Relaxed structures from a DFT study of Na on Ga's site at the threading screw (c-type) dislocation in GaN (P63mc)

They can include metastable forms and reference structures, such as a clean host or a free molecule. Learned potentials proposed many of the starting structures, and made any amorphous part.

The defect in the dipole's cell (Ga335N336Na, charge +2, net moment 2 μB), relaxed in r2SCAN:
672
Lattice="17.5781 -19.2567 2.5678 20.6375 19.2567 -2.5087 0 0 10.3674" pbc="T T T"
N 15.387 13.292 -1.385
N 16.97 10.531 -1.338
N 23.313 10.564 -1.309
N 24.892 13.332 -1.293
N 20.14 10.552 -1.245
N 18.543 13.314 -1.182
N 21.717 13.326 -1.158
N 23.286 16.095 -0.984
Ga 13.757 8.695 -0.915
Ga 26.525 8.735 -0.899
N 20.107 16.086 -0.936
Ga 15.352 11.445 -0.796
Ga 15.356 5.95 -0.662
Ga 24.924 6 -0.693
Ga 16.949 8.701 -0.685
Ga 23.331 8.731 -0.676
Ga 24.923 11.478 -0.737
Ga 20.14 8.717 -0.603
Ga 18.537 11.46 -0.617
Ga 21.729 11.472 -0.599
Ga 16.935 14.208 -0.561
Ga 18.552 5.962 -0.517
Ga 21.742 5.977 -0.525
Ga 20.122 14.214 -0.453
Ga 23.314 14.222 -0.506
Ga 23.34 3.241 -0.362
Ga 16.968 3.214 -0.336
Ga 20.159 3.223 -0.291
N 4.252 3.231 -0.237
Ga 18.51 16.958 -0.223
Ga 21.694 16.964 -0.214
Ga 12.217 0.476 -0.002
Ga 15.398 0.47 -0.022
Ga 18.584 0.47 -0.009
Ga 21.764 0.48 -0.004
N 32.837 3.263 0.021
N 7.499 3.22 0.076
Ga 2.628 2.285 0.244
N 9.306 0.32 0.28
Ga 23.393 -2.273 0.377
Ga 5.825 2.279 0.37
Ga 34.46 2.274 0.404
N 28.296 -3.177 0.508
Ga 13.835 -2.282 0.465
N 9.052 5.944 0.511
N 31.239 5.984 0.471
Ga 26.603 -2.301 0.646
N 29.611 3.238 0.633
Ga 31.299 2.275 0.667
N 10.621 8.696 0.7
N 29.658 8.74 0.726
Ga 24.98 -5.032 0.787
N 8.956 -3.147 0.771
N 10.734 3.211 0.821
N 7.429 -5.921 0.915
Ga 12.249 -5.031 0.893
Ga 10.652 -2.27 0.902
Ga 9.05 2.393 0.882
Ga 7.392 5.031 0.884
Ga 32.887 5.044 0.855
N 28.073 5.972 0.917
N 12.225 5.94 0.975
N 13.797 8.692 1.04
Ga 10.653 -7.768 1.131
Ga 26.566 -7.797 1.086
N 26.489 8.736 1.057
Ga 28.156 -5.03 1.194
N 31.378 -3.181 1.154
Ga 8.985 7.777 1.155
N 15.393 11.436 1.158
N 24.899 11.5 1.218
N 5.811 -3.162 1.319
N 26.543 3.147 1.312
Ga 29.728 5.045 1.305
N 15.381 5.919 1.295
N 24.92 5.947 1.261
N 16.971 8.685 1.269
N 23.32 8.719 1.278
N 18.554 11.466 1.337
Ga 9.064 -4.991 1.354
N 13.807 3.142 1.432
Ga 10.585 5.034 1.397
N 18.563 5.931 1.438
N 21.744 5.943 1.43
N 20.145 8.706 1.351
N 21.726 11.481 1.355
N 16.971 14.23 1.395
N 23.304 14.254 1.448
Ga 7.477 -7.768 1.49
Ga 29.742 -7.804 1.452
N 34.512 -3.171 1.535
Ga 12.168 7.786 1.539
Ga 28.119 7.814 1.534
N 20.133 14.239 1.501
N 28.361 0.329 1.603
N 16.983 3.165 1.621
N 23.358 3.174 1.593
Ga 31.34 -5.058 1.682
Ga 29.754 -2.356 1.698
N 7.173 -0.376 1.691
N 20.17 3.175 1.665
Ga 13.761 10.53 1.651
Ga 26.522 10.571 1.708
N 18.538 16.997 1.731
N 21.704 17.003 1.74
Ga 5.871 -5.034 1.784
N 4.163 -0.393 1.817
Ga 26.55 5.06 1.798
Ga 15.355 7.782 1.838
Ga 24.937 7.812 1.835
Ga 7.394 -2.273 1.893
N 1.017 -0.409 1.866
N 32.888 -0.384 1.92
N 36.06 -0.41 1.944
N 15.414 0.4 1.936
N 18.597 0.418 1.947
N 25.003 0.397 1.91
Ga 28.211 2.324 1.855
Ga 13.762 5.034 1.867
Ga 16.955 10.525 1.894
Ga 23.333 10.561 1.921
Ga 15.373 13.248 1.85
Ga 24.922 13.32 1.935
N 29.6 -0.349 2.019
N 12.248 0.32 1.961
N 21.791 0.42 1.952
Ga 12.23 2.253 2.049
Ga 18.552 7.79 1.992
Ga 21.744 7.804 1.991
Ga 20.14 10.548 1.986
Ga 18.539 13.289 2.048
Ga 16.961 5.042 2.09
Ga 23.349 5.057 2.067
Ga 21.728 13.303 2.071
Ga 4.237 -2.283 2.197
N 20.212 -2.327 2.249
Ga 32.912 -2.297 2.175
N 2.619 2.348 2.201
Ga 20.156 5.05 2.15
Ga 23.31 16.056 2.244
N 15.4 -16.024 2.32
N 18.61 -16.026 2.262
N 17.017 -2.333 2.266
N 23.417 -2.33 2.333
Ga 8.78 0.359 2.311
Ga 15.392 2.294 2.309
Ga 24.96 2.305 2.255
N 5.811 2.37 2.32
Ga 20.118 16.043 2.293
N 13.832 -2.347 2.419
Ga 18.576 2.3 2.384
Ga 21.765 2.307 2.378
N 34.438 2.337 2.368
N 17.004 -13.287 2.507
N 20.214 -13.29 2.516
N 18.614 -5.07 2.475
N 21.812 -5.067 2.528
N 18.61 -10.549 2.605
N 17.011 -7.808 2.623
N 20.213 -7.81 2.612
N 15.416 -5.072 2.572
N 26.65 -2.364 2.609
Ga 2.591 0.459 2.602
Ga 5.701 0.469 2.605
N 13.8 -13.273 2.655
N 23.427 -13.299 2.7
N 21.816 -10.553 2.685
N 15.406 -10.543 2.68
N 25.009 -5.063 2.74
Ga 13.859 -0.452 2.742
Ga 17.012 -0.451 2.688
Ga 26.547 -0.466 2.74
Ga 20.189 -0.447 2.688
Ga 23.372 -0.442 2.712
Ga 34.484 0.439 2.726
Ga 31.383 0.527 2.705
Ga 37.648 0.452 2.684
N 31.228 2.405 2.664
Ga 17.012 -16.974 2.816
N 13.811 -7.803 2.786
N 23.413 -7.808 2.755
N 12.223 -5.07 2.847
N 7.433 5.036 2.838
N 32.848 5.077 2.813
N 25.016 -10.56 2.92
N 12.204 -10.526 2.903
N 10.666 -2.359 2.872
N 8.981 2.226 2.853
N 26.601 -7.812 3.041
Ga 18.616 -3.202 2.966
Ga 21.798 -3.198 3.005
Ga 4.198 3.208 2.989
Ga 15.419 -14.222 3.131
Ga 18.605 -14.223 3.066
N 10.609 -7.761 3.089
Ga 15.444 -3.206 3.053
Ga 10.809 -0.496 3.079
N 9.033 7.758 3.114
Ga 21.791 -14.225 3.156
Ga 17.016 -11.469 3.237
Ga 20.2 -11.47 3.242
Ga 17.026 -5.959 3.194
Ga 20.205 -5.957 3.175
N 28.201 -5.08 3.153
Ga 24.986 -3.189 3.189
Ga 32.876 3.2 3.244
Ga 15.43 -8.713 3.335
Ga 18.612 -8.714 3.252
Ga 21.794 -8.714 3.322
Ga 23.385 -5.955 3.309
N 9.01 -4.975 3.317
Ga 12.296 -3.224 3.34
Ga 7.374 3.162 3.295
N 29.641 5.03 3.268
Ga 13.833 -11.458 3.385
Ga 23.382 -11.474 3.407
N 29.787 -7.808 3.409
N 7.433 -7.746 3.448
Ga 13.85 -5.964 3.371
N 10.632 4.97 3.36
Ga 24.971 -8.722 3.541
N 12.208 7.752 3.497
N 28.072 7.797 3.49
Ga 12.24 -8.696 3.562
Ga 26.553 -5.971 3.612
N 31.417 -5.097 3.636
N 29.917 -2.511 3.585
N 13.792 10.527 3.606
Ga 10.656 -11.451 3.674
Ga 10.652 -5.928 3.718
N 5.841 -4.974 3.742
N 26.473 5.037 3.749
Ga 8.981 5.923 3.737
Ga 31.299 5.955 3.695
N 26.487 10.566 3.663
Ga 28.173 -3.279 3.764
N 27.979 2.248 3.779
N 13.804 4.989 3.824
N 15.382 7.764 3.793
N 24.901 7.801 3.789
N 16.967 10.536 3.847
N 15.373 13.302 3.803
Ga 9.063 -8.687 3.893
Ga 28.151 -8.722 3.875
N 7.422 -2.157 3.853
Ga 29.683 3.21 3.883
N 18.558 7.779 3.944
N 21.729 7.794 3.944
Ga 10.574 8.694 3.928
N 20.137 10.555 3.939
N 23.312 10.563 3.875
N 24.89 13.331 3.891
Ga 29.756 -5.983 4.045
Ga 9.062 -3.159 3.985
N 12.256 2.189 3.998
Ga 10.607 3.165 4.044
N 16.975 5.011 4.044
N 23.314 5.036 4.019
Ga 29.705 8.725 3.953
N 18.536 13.321 4.003
N 21.714 13.327 4.026
Ga 7.473 -5.926 4.141
N 32.98 -2.261 4.125
Ga 29.73 -0.707 4.138
N 20.149 5.025 4.103
Ga 28.118 5.976 4.144
N 4.246 -2.232 4.153
N 24.885 2.275 4.205
Ga 12.166 5.939 4.203
N 20.101 16.09 4.25
N 23.282 16.096 4.201
N 15.393 2.248 4.263
N 18.569 2.264 4.338
N 21.738 2.272 4.331
Ga 13.756 8.699 4.269
Ga 26.524 8.731 4.285
Ga 31.422 -3.333 4.432
Ga 15.347 11.453 4.39
Ga 24.922 11.477 4.447
Ga 5.883 -3.176 4.546
N 5.833 0.534 4.535
Ga 26.51 3.258 4.539
Ga 15.356 5.953 4.522
Ga 24.927 5.99 4.488
Ga 16.947 8.705 4.499
Ga 23.331 8.729 4.507
N 16.977 -0.488 4.642
N 20.161 -0.484 4.642
N 2.632 0.499 4.555
N 37.655 0.49 4.639
Ga 20.138 8.72 4.581
Ga 18.534 11.465 4.568
Ga 21.728 11.473 4.585
Ga 16.924 14.219 4.623
N 13.765 -0.498 4.698
N 23.315 -0.482 4.664
N 26.387 -0.482 4.697
N 31.274 0.4 4.684
N 34.466 0.477 4.683
Ga 13.765 3.209 4.66
Ga 18.55 5.965 4.667
Ga 21.739 5.98 4.659
Ga 20.118 14.217 4.732
Ga 23.312 14.222 4.678
N 17.002 -16.919 4.773
Ga 34.517 -3.226 4.768
Ga 27.985 0.513 4.838
Ga 16.966 3.215 4.848
Ga 23.331 3.245 4.818
N 18.598 -3.227 4.921
Ga 7.471 -0.404 4.934
N 4.244 3.236 4.946
Ga 20.152 3.226 4.892
N 18.604 -14.178 5.021
N 15.388 -3.226 5.009
N 21.801 -3.227 4.96
N 10.426 -0.351 5.037
Ga 18.501 16.963 4.965
Ga 21.689 16.966 4.971
N 15.403 -14.181 5.087
N 21.804 -14.175 5.109
N 17.003 -5.965 5.148
N 20.21 -5.968 5.129
N 25.002 -3.231 5.143
Ga 1.04 -0.462 5.096
Ga 4.237 -0.452 5.056
Ga 32.866 -0.503 5.141
N 17.005 -11.443 5.19
N 20.209 -11.444 5.195
N 18.608 -8.705 5.205
Ga 36.069 -0.475 5.174
Ga 12.198 0.484 5.205
Ga 15.388 0.471 5.166
Ga 18.571 0.471 5.176
Ga 21.736 0.482 5.18
Ga 24.867 0.519 5.155
N 32.799 3.202 5.206
N 13.804 -11.441 5.34
N 15.403 -8.702 5.289
N 21.814 -8.713 5.276
N 13.793 -5.956 5.327
N 23.414 -5.973 5.265
N 12.156 -3.196 5.303
N 7.49 3.223 5.259
N 23.414 -11.463 5.361
N 9.239 0.417 5.404
Ga 2.623 2.286 5.428
Ga 15.414 -16.059 5.545
Ga 18.597 -16.052 5.49
N 12.198 -8.696 5.518
N 25.013 -8.728 5.497
Ga 17.007 -2.283 5.495
Ga 20.191 -2.281 5.477
N 10.609 -11.456 5.631
N 26.611 -5.971 5.57
Ga 13.823 -2.281 5.65
Ga 23.37 -2.273 5.555
Ga 5.815 2.286 5.558
Ga 34.455 2.26 5.592
Ga 17.011 -13.303 5.736
Ga 20.193 -13.3 5.745
N 10.587 -5.93 5.676
Ga 18.609 -5.037 5.705
N 28.216 -3.195 5.696
N 9.053 5.942 5.696
N 31.235 5.971 5.652
Ga 18.607 -10.547 5.835
N 9.019 -8.694 5.849
N 28.197 -8.733 5.832
Ga 20.202 -7.794 5.842
Ga 15.425 -5.036 5.803
Ga 21.792 -5.037 5.757
Ga 26.536 -2.269 5.801
N 29.603 3.207 5.825
Ga 13.835 -13.298 5.884
Ga 23.379 -13.314 5.925
Ga 21.792 -10.552 5.914
Ga 15.425 -10.545 5.91
Ga 17.018 -7.792 5.853
Ga 31.273 2.205 5.883
N 10.621 8.697 5.884
N 29.659 8.734 5.909
Ga 13.833 -7.788 6.016
Ga 23.386 -7.798 5.984
N 29.787 -5.957 6.001
Ga 24.969 -5.037 5.969
N 8.941 -3.143 5.959
N 10.737 3.21 6.018
Ga 32.872 5.015 6.038
Ga 24.976 -10.563 6.149
Ga 12.242 -10.539 6.131
N 7.425 -5.922 6.097
Ga 12.241 -5.025 6.077
Ga 10.63 -2.265 6.116
Ga 9.041 2.394 6.075
Ga 7.39 5.032 6.068
N 28.073 5.967 6.097
N 12.226 5.942 6.159
N 13.796 8.696 6.224
N 26.489 8.733 6.24
Ga 10.65 -7.769 6.316
Ga 26.562 -7.799 6.269
N 31.389 -3.173 6.345
Ga 8.986 7.776 6.339
N 15.388 11.449 6.342
Ga 28.137 -5.031 6.391
N 24.912 5.954 6.444
N 24.898 11.497 6.402
Ga 9.058 -4.991 6.54
N 5.807 -3.162 6.504
N 26.516 3.171 6.499
Ga 29.727 5.036 6.484
N 15.379 5.919 6.479
N 16.968 8.69 6.453
N 20.142 8.709 6.534
N 23.317 8.722 6.461
N 18.55 11.472 6.521
N 21.723 11.483 6.538
Ga 29.74 -7.797 6.636
N 13.805 3.136 6.621
Ga 10.586 5.033 6.587
N 18.56 5.933 6.622
N 21.739 5.946 6.614
N 16.962 14.243 6.577
N 23.303 14.254 6.632
Ga 7.475 -7.77 6.674
N 34.498 -3.154 6.727
Ga 29.723 -2.268 6.734
Ga 12.168 7.788 6.724
Ga 28.12 7.81 6.716
N 20.129 14.242 6.685
N 16.981 3.164 6.805
N 20.166 3.177 6.849
N 23.349 3.18 6.777
Ga 13.759 10.536 6.834
Ga 31.323 -5.039 6.887
N 7.161 -0.375 6.869
N 28.283 0.365 6.885
Ga 26.521 10.568 6.891
N 18.525 17 6.917
N 21.701 17.003 6.925
Ga 5.869 -5.033 6.967
N 4.157 -0.391 7.006
Ga 28.173 2.33 6.959
Ga 26.542 5.067 6.97
Ga 15.353 7.784 7.022
Ga 24.934 7.815 7.017
Ga 15.36 13.268 7.03
Ga 7.386 -2.26 7.082
N 1.006 -0.407 7.052
N 36.033 -0.403 7.132
N 29.508 -0.256 7.089
N 32.784 -0.344 7.123
N 15.412 0.395 7.122
N 18.594 0.418 7.132
N 21.782 0.424 7.139
N 24.984 0.417 7.119
Ga 13.76 5.031 7.051
Ga 16.95 10.531 7.077
Ga 23.331 10.562 7.104
Ga 24.92 13.317 7.118
N 12.236 0.291 7.152
Ga 12.233 2.228 7.241
Ga 23.346 5.062 7.249
Ga 18.549 7.792 7.175
Ga 21.741 7.807 7.175
Ga 20.137 10.551 7.169
Ga 18.531 13.297 7.23
Ga 16.959 5.042 7.274
Ga 20.153 5.052 7.334
Ga 21.724 13.305 7.254
N 18.604 -16.026 7.445
Ga 4.235 -2.282 7.381
N 17.016 -2.335 7.449
N 20.207 -2.327 7.434
Ga 32.884 -2.269 7.372
N 2.614 2.349 7.384
Ga 24.955 2.321 7.439
Ga 23.308 16.056 7.427
N 15.389 -16.032 7.502
N 23.403 -2.327 7.514
Ga 8.798 0.346 7.503
Ga 15.391 2.289 7.493
N 34.431 2.346 7.549
N 5.803 2.371 7.507
Ga 20.109 16.046 7.476
N 13.834 -2.36 7.601
Ga 18.574 2.3 7.568
Ga 21.762 2.309 7.561
N 16.999 -13.292 7.69
N 20.21 -13.289 7.7
N 18.612 -5.071 7.659
N 21.808 -5.067 7.711
N 13.788 -13.294 7.84
N 18.608 -10.551 7.788
N 17.01 -7.813 7.807
N 20.212 -7.811 7.796
N 15.418 -5.078 7.756
N 26.606 -2.343 7.773
Ga 2.586 0.46 7.786
Ga 5.707 0.468 7.788
N 23.425 -13.298 7.881
N 15.402 -10.553 7.864
N 21.815 -10.553 7.869
N 23.411 -7.809 7.939
N 25 -5.059 7.925
Ga 13.848 -0.462 7.922
Ga 17.01 -0.453 7.871
Ga 26.554 -0.454 7.885
Ga 20.186 -0.447 7.872
Ga 23.367 -0.44 7.89
Ga 34.432 0.445 7.904
Ga 37.632 0.454 7.868
N 31.211 2.396 7.851
Ga 17.008 -16.975 8
N 13.813 -7.813 7.969
N 12.231 -5.09 8.029
N 8.964 2.261 8.04
N 7.423 5.052 8.022
N 32.843 5.075 7.99
N 25.015 -10.561 8.104
N 12.202 -10.534 8.086
N 10.681 -2.422 8.071
Ga 31.231 0.498 8.088
N 26.596 -7.813 8.225
Ga 15.446 -3.211 8.236
Ga 18.614 -3.204 8.15
Ga 21.794 -3.196 8.188
Ga 4.194 3.209 8.173
Ga 15.415 -14.229 8.316
Ga 18.603 -14.223 8.25
Ga 21.788 -14.223 8.34
N 10.61 -7.769 8.272
N 28.174 -5.083 8.346
Ga 10.716 -0.54 8.274
N 9.032 7.761 8.297
Ga 17.014 -11.473 8.42
Ga 20.199 -11.47 8.425
Ga 18.611 -8.716 8.436
Ga 17.027 -5.963 8.377
Ga 20.204 -5.957 8.359
Ga 24.979 -3.182 8.366
Ga 32.868 3.194 8.429
N 29.645 5.054 8.443
Ga 15.43 -8.721 8.518
Ga 21.793 -8.714 8.505
Ga 23.38 -5.954 8.492
N 9.008 -4.995 8.499
Ga 12.308 -3.245 8.532
Ga 7.371 3.177 8.469
N 10.63 4.972 8.546
Ga 13.828 -11.471 8.568
Ga 23.381 -11.474 8.59
N 7.432 -7.753 8.631
N 29.784 -7.803 8.591
Ga 13.855 -5.975 8.554
N 29.843 -2.467 8.595
Ga 12.241 -8.703 8.745
Ga 24.969 -8.723 8.725
N 12.208 7.75 8.681
N 28.073 7.805 8.672
Ga 26.542 -5.972 8.798
N 31.399 -5.07 8.834
N 13.794 10.523 8.79
N 26.488 10.569 8.847
Ga 10.656 -11.459 8.857
Ga 10.656 -5.937 8.899
N 5.84 -4.982 8.925
Ga 28.188 -3.245 8.876
N 28.008 2.31 8.922
N 26.477 5.061 8.928
Ga 8.978 5.925 8.919
Ga 31.305 5.964 8.88
N 7.426 -2.182 9.04
Ga 29.717 3.244 9.048
N 13.803 4.986 9.008
N 15.383 7.761 8.977
N 24.901 7.807 8.972
Ga 9.064 -8.692 9.076
Ga 28.15 -8.72 9.057
N 18.56 7.776 9.128
N 21.731 7.792 9.128
Ga 10.574 8.693 9.111
Ga 29.708 8.729 9.137
Ga 29.742 -5.974 9.223
Ga 9.073 -3.18 9.158
N 12.245 2.181 9.187
Ga 10.57 3.147 9.19
N 16.977 5.01 9.228
N 23.321 5.033 9.204
Ga 7.472 -5.934 9.325
N 4.248 -2.235 9.336
N 32.939 -2.231 9.323
N 20.152 5.022 9.287
Ga 28.126 5.99 9.329
N 15.393 2.248 9.447
N 24.912 2.281 9.395
Ga 12.163 5.935 9.386
Ga 31.315 -3.258 9.55
N 18.574 2.263 9.523
N 21.75 2.27 9.516
Ga 5.882 -3.186 9.727
N 2.642 0.498 9.739
N 5.864 0.52 9.725
Ga 26.502 3.315 9.726
N 16.99 -0.488 9.826
N 20.183 -0.482 9.827
N 23.364 -0.484 9.846
N 26.559 -0.442 9.842
N 37.661 0.492 9.822
Ga 13.76 3.206 9.839
Ga 34.487 -3.21 9.945
N 13.784 -0.504 9.881
N 34.479 0.495 9.857
N 16.997 -16.917 9.956
Na 29.68 -0.876 10.042
N 31.302 0.582 9.997
N 18.608 -3.225 10.106
N 21.819 -3.222 10.146
Ga 7.506 -0.439 10.097
Ga 27.862 0.846 10.11
N 18.602 -14.177 10.205
N 15.399 -3.228 10.193
Ga 4.248 -0.456 10.235
N 15.402 -14.181 10.271
N 21.801 -14.172 10.293
N 17.008 -5.965 10.332
N 20.215 -5.965 10.313
N 25.045 -3.208 10.332
Ga 1.045 -0.462 10.278
N 10.499 -0.428 10.263
Ga 32.854 -0.445 10.319
Ga 24.922 0.504 10.317
N 17.006 -11.443 10.374
N 20.209 -11.442 10.379
N 18.611 -8.704 10.389
N 23.423 -5.965 10.449
Ga 36.068 -0.468 10.351
N 23.411 -11.456 10.545
N 13.804 -11.441 10.522
N 15.406 -8.704 10.472
N 21.816 -8.708 10.46
N 13.8 -5.961 10.511
N 12.181 -3.213 10.494
Ga 15.409 -16.06 10.73
Ga 18.593 -16.052 10.674
N 12.201 -8.695 10.701
N 25.015 -8.724 10.681
Ga 17.015 -2.283 10.678
Ga 20.203 -2.281 10.661
N 10.612 -11.45 10.813
N 26.62 -5.965 10.758
Ga 17.01 -13.303 10.92
Ga 20.191 -13.298 10.929
N 10.592 -5.931 10.859
Ga 18.613 -5.036 10.889
Ga 21.798 -5.034 10.941
Ga 18.607 -10.546 11.019
N 9.021 -8.691 11.032
N 28.199 -8.734 11.015
Ga 17.02 -7.792 11.037
Ga 20.204 -7.791 11.026
Ga 15.43 -5.037 10.986
Ga 13.832 -13.3 11.066
Ga 23.373 -13.306 11.109
Ga 15.425 -10.546 11.094
Ga 21.792 -10.548 11.098
Ga 13.837 -7.79 11.2
Ga 23.389 -7.793 11.168
N 29.795 -5.968 11.182
Ga 24.977 -10.56 11.332
Ga 12.245 -10.537 11.315
